Relaxed structures: R-3m NiCl2(0001) on P63/mmc InGaO3(0001)

2 cells of NiCl2(0001) on 2 of InGaO3(0001), with [2-1-10] along [2-1-10]; the film is strained by −3.6% and −3.6% in the plane and +4.0% along its normal. The learned potential PET-MAD placed the film on the substrate, for up to three pairs of terminations. DFT then relaxed up to 6 Å on each side of the interface, with the rest of the substrate held and the rest of the film rigid, and the same atoms of each slab alone.

The interface (16 Cl, 6 Ga, 6 In, 8 Ni and 18 O atoms), relaxed in r2SCAN+rVV10:
54
Lattice="-1.6608 2.8765 0 -4.9823 -2.8765 0 0 0 56" pbc="T T F"
O -3.718 -0.233 6.81
Ga -4.609 1.171 7.511
O -3.278 -1.892 9.292
O -1.703 0.935 9.375
In -0.042 -0.024 10.331
In -3.291 0.019 10.487
O -4.972 -0.952 11.418
O -1.672 -0.963 11.494
Ga -4.982 -0.959 13.411
Ga -1.661 -0.959 13.411
O -3.322 0 13.411
O 0 0 13.411
O -4.982 -0.959 15.367
O -1.661 -0.959 15.367
In -3.322 0 16.418
In 0 0 16.418
O -3.321 -1.918 17.47
O -1.661 0.959 17.47
Ga -3.321 -1.918 19.425
O -3.322 0 19.425
O 0 0 19.425
Ga -1.661 0.959 19.425
O -1.653 0.963 21.34
O -4.988 0.955 21.419
In -0.027 -0.016 22.338
In -3.278 0.024 22.515
O -5.027 -0.985 23.543
O -3.27 1.947 23.471
Ga -5.444 -1.224 25.297
O -4.677 -2.699 25.99
Cl -4.586 1.162 28.67
Cl -1.272 1.158 28.68
Ni -4.589 -0.758 30.042
Ni -2.929 2.118 30.047
Cl -6.249 0.202 31.415
Cl -2.931 0.199 31.418
Cl -4.59 -0.759 34.579
Cl -2.929 2.118 34.579
Ni -6.251 0.2 35.951
Ni -2.929 0.2 35.951
Cl -4.59 1.159 37.322
Cl -1.269 1.159 37.322
Cl -6.251 0.2 40.504
Cl -2.929 0.2 40.504
Ni -4.59 1.159 41.875
Ni -1.269 1.159 41.875
Cl -4.59 -0.759 43.246
Cl -2.929 2.118 43.246
Cl -4.59 1.159 46.429
Cl -1.269 1.159 46.429
Ni -4.59 -0.759 47.8
Ni -2.929 2.118 47.8
Cl -6.251 0.2 49.171
Cl -2.929 0.2 49.171

The strained slab of R-3m NiCl2(0001) alone (16 Cl and 8 Ni atoms), relaxed in r2SCAN+rVV10:
24
Lattice="-1.6608 2.8765 0 -4.9823 -2.8765 0 0 0 33.6" pbc="T T F"
Cl -4.59 1.159 6.542
Cl -1.269 1.159 6.542
Ni -4.59 -0.759 7.913
Ni -2.929 2.118 7.913
Cl -6.251 0.2 9.284
Cl -2.929 0.2 9.284
Cl -4.59 -0.759 12.466
Cl -2.929 2.118 12.466
Ni -6.251 0.2 13.838
Ni -2.929 0.2 13.838
Cl -4.59 1.159 15.209
Cl -1.269 1.159 15.209
Cl -6.251 0.2 18.391
Cl -2.929 0.2 18.391
Ni -4.59 1.159 19.762
Ni -1.269 1.159 19.762
Cl -4.59 -0.759 21.134
Cl -2.929 2.118 21.134
Cl -4.59 1.159 24.316
Cl -1.269 1.159 24.316
Ni -4.59 -0.759 25.687
Ni -2.929 2.118 25.687
Cl -6.251 0.2 27.058
Cl -2.929 0.2 27.058
